Relaxed structures: amorphous Al38Hf35Ta27 oxide

A learned potential made each cell by melting and quenching, and DFT then relaxed it at 0 K.

A cell of the glass, with its volume free (Al13Hf12O66Ta9), relaxed in r2SCAN+rVV10:
100
Lattice="10.6791 0 0 0 10.6791 0 0 0 10.6791" pbc="T T T"
O 2.856 3.68 0.146
Hf 3.73 0.03 0.346
Hf 1.336 7.646 0.294
Al 4.654 7.679 0.274
O 2.413 9.293 0.421
O 6.974 0.726 0.511
O 7.626 7.972 0.534
O 8.13 2.985 0.622
O 0.112 3.4 0.588
Hf 4.513 4.83 0.597
O 3.231 6.67 0.684
O 5.371 2.879 0.924
Ta 1.612 2.244 1.098
O 9.159 5.402 1.243
Ta 9.142 1.044 1.392
Al 9.164 7.288 1.391
Hf 6.736 9.574 1.39
O 6.437 5.191 1.607
O 8.793 9.966 1.697
O 0.312 1.004 1.829
O 3.315 1.497 1.763
Hf 0.434 5.036 1.959
O 0.244 7.124 2.04
O 5.449 7.715 1.968
O 4.544 10.06 2.257
Hf 7.839 3.884 2.482
Al 4.451 2.664 2.568
O 1.635 3.447 2.598
O 3.981 4.433 2.553
Al 6.529 6.488 2.83
O 8.136 7.353 2.919
O 8.404 1.851 2.98
O 6.105 2.53 3.266
O 9.744 4.222 3.277
O 6.81 10.033 3.445
O 2.584 8.073 3.514
Ta 4.322 8.603 3.47
O 1.474 5.562 3.796
Al 2.683 4.119 3.991
O 7.075 5.119 4.026
O 3.524 2.48 4.136
Ta 6.809 1.039 4.274
O 5.498 6.996 4.3
O 10.284 8.786 4.422
Al 8.87 7.686 4.483
Al 10.432 4.673 4.842
Hf 1.128 7.34 4.823
O 9.938 6.369 4.978
O 4.504 9.08 5.239
O 1.248 3.686 5.306
O 4.045 4.572 5.336
O 5.303 0.885 5.455
Ta 5.823 5.225 5.517
O 0.556 0.891 5.553
O 8.003 1.287 5.633
Al 4.469 2.574 5.579
O 7.622 8.132 5.605
Al 0.071 9.918 5.678
O 6.116 3.245 5.799
O 9.5 3.611 5.941
Al 5.827 8.15 5.969
O 1.45 8.928 6.236
Ta 0.408 2.46 6.512
O 1.394 6.276 6.539
O 7.297 4.951 6.832
O 9.418 9.838 6.818
O 5.465 6.615 6.865
Hf 7.835 2.907 6.952
O 6.243 9.516 7.111
O 4.044 2.152 7.214
Al 7.914 8.988 7.225
Hf 5.063 0.379 7.597
O 9.556 1.803 7.659
O 1.559 2.363 7.923
Al 2.035 9.121 7.918
O 7.609 7.516 8.14
O 6.78 1.508 8.247
O 3.54 9.938 8.154
O 10.559 4.512 8.289
Ta 1.371 5.712 8.339
O 2.885 4.719 8.385
Ta 9.769 0.152 8.627
Hf 6.695 5.741 8.613
O 0.764 10.136 8.612
O 1.774 7.61 8.868
Hf 3.229 2.756 8.994
O 7.781 3.653 8.97
O 8.369 9.617 9.025
O 5.306 3.888 9.374
O 4.744 1.267 9.602
O 8.401 6.011 9.66
Al 8.469 7.886 9.663
Hf 9.449 4.379 10.037
O 5.365 6.4 10.009
Ta 6.499 2.375 10.078
O 9.62 1.143 10.2
O 2.211 1.285 10.185
O 0.777 5.694 10.396
O 10.028 8.001 10.528
O 5.21 9.301 10.569

A cell of the glass, with its volume free (Al13Hf12O66Ta9), relaxed in r2SCAN+rVV10:
100
Lattice="10.8196 0 0 0 10.8196 0 0 0 10.8196" pbc="T T T"
O 2.527 7.598 0.12
Al 8.486 10.081 0.127
O 5.677 2.433 0.216
Al 2.385 4.562 0.162
Hf 7.778 2.355 0.361
O 1.407 10.242 0.376
O 3.235 2.951 0.462
O 6.509 4.833 0.593
Al 4.896 4.036 0.844
O 9.154 0.885 0.949
O 3.74 5.431 0.916
Hf 2.803 0.843 1.074
O 0.982 4.73 1.132
O 5.447 7.666 1.066
Al 3.752 7.158 1.277
Hf 0.996 8.301 1.285
O 9.078 4.019 1.434
O 9.916 9.33 1.45
O 7.566 9.455 1.609
O 4.004 9.86 1.585
O 7.99 6.536 1.669
O 1.027 1.645 1.77
Ta 10.578 0.387 2.162
O 10.583 6.92 2.25
Ta 5.762 9.418 2.3
O 7.287 2.691 2.351
Ta 10.445 4.952 2.35
O 5.162 4.143 2.65
Hf 7.265 4.7 2.552
O 2.66 7.798 2.552
Hf 8.741 8.019 2.713
O 6.123 0.358 2.759
O 1.025 9.832 2.848
O 3.313 0.843 3.006
O 6.855 8.097 3.509
Al 6.557 1.748 3.613
O 8.859 5.337 3.74
Hf 2.889 9.623 3.652
O 9.79 0.858 3.769
O 0.322 4.109 3.85
O 4.841 9.215 4.022
O 2.903 3.158 4.472
Hf 4.481 4.589 4.501
O 4.668 6.591 4.535
Al 3.508 1.548 4.57
O 6.68 4.662 4.646
O 9.209 7.611 4.723
O 5.238 2.067 4.809
O 7.744 2.022 4.903
O 2.59 5.573 4.948
Al 5.794 7.903 4.926
Al 1.576 4.168 5.029
O 2.71 0.168 5.324
O 2.19 8.543 5.284
Ta 8.213 5.83 5.525
Ta 9.16 0.805 5.646
Al 3.21 7.125 5.617
O 8.143 10.036 5.63
O 10.609 10.109 5.893
Al 9.36 8.794 6.039
O 6.965 7.117 6.072
O 4.654 8.268 6.307
Hf 6.51 2.784 6.434
Al 1.562 9.962 6.356
O 10.405 1.999 6.521
O 4.777 4.044 6.503
O 9.642 5.452 6.684
O 1.626 3.853 6.76
O 7.558 4.368 7.016
O 7.946 1.344 7.231
O 3.056 6.557 7.343
O 9.363 8.038 7.544
O 1.455 0.527 7.563
Hf 3.306 4.592 7.837
Ta 0.878 2.348 7.925
O 1.402 8.962 7.896
O 5.655 1.708 8.082
Ta 5.315 8.269 8.061
O 6.408 9.745 8.133
Ta 8.996 4.633 8.431
Al 7.018 0.504 8.453
O 2.819 2.629 8.48
O 10.639 3.864 8.686
O 5.957 6.748 8.949
Hf 2.093 7.417 9.006
O 3.805 8.61 9.007
Al 9.431 8.065 9.24
Hf 0.715 10.393 9.291
O 4.582 4.158 9.383
O 2.135 5.332 9.408
Ta 4.441 2.199 9.512
O 8.08 3.325 9.479
O 8.778 6.142 9.52
O 9.635 10.025 9.477
O 0.49 1.559 9.608
O 0.259 7.91 10.038
O 3.661 0.6 10.077
O 7.365 0.553 10.161
O 8.013 8.403 10.275
Hf 6.949 6.734 10.704
